Relaxed surfaces of SnBi (I-4m2)

Miller indices refer to the conventional cell with roughly a = 6.2 Å, c = 3.3 Å. A slab's termination, or an adsorbate's site, needn't be the most stable one. Unless it was free, the lattice is the bulk crystal's, which may come from another functional.

A (100) slab (3 Bi and 3 Sn atoms), relaxed in r2SCAN:
6
Lattice="3.2707 0 0 0 6.1475 0 0 0 20.6075" pbc="T T F"
Sn 0.065 0 7.301
Bi 2.405 3.074 7.282
Bi 0.745 0 10.304
Sn 1.675 3.074 10.304
Sn 0.065 0 13.307
Bi 2.405 3.074 13.326

A (100) slab with CO added as an adsorbate (6 Bi, 1 C, 1 O and 6 Sn atoms), relaxed in r2SCAN with the first 8 atoms held:
14
Lattice="-6.5414 0 0 -3.2707 -6.1475 0 0 0 20.6075" pbc="T T F"
Bi -7.408 -3.074 6.032
Bi -4.137 -3.074 6.032
Sn -6.477 0 6.051
Sn -3.206 0 6.051
Sn -8.137 -3.074 9.054
Sn -4.866 -3.074 9.054
Bi -5.796 0 9.054
Bi -2.525 0 9.054
Sn -9.626 -6.062 12.07
Sn -6.346 -6.063 12.066
Bi -7.526 -3.124 12.091
Bi -4.276 -3.114 12.09
C -1.745 -0.857 15.441
O -2.502 -1.464 16.016
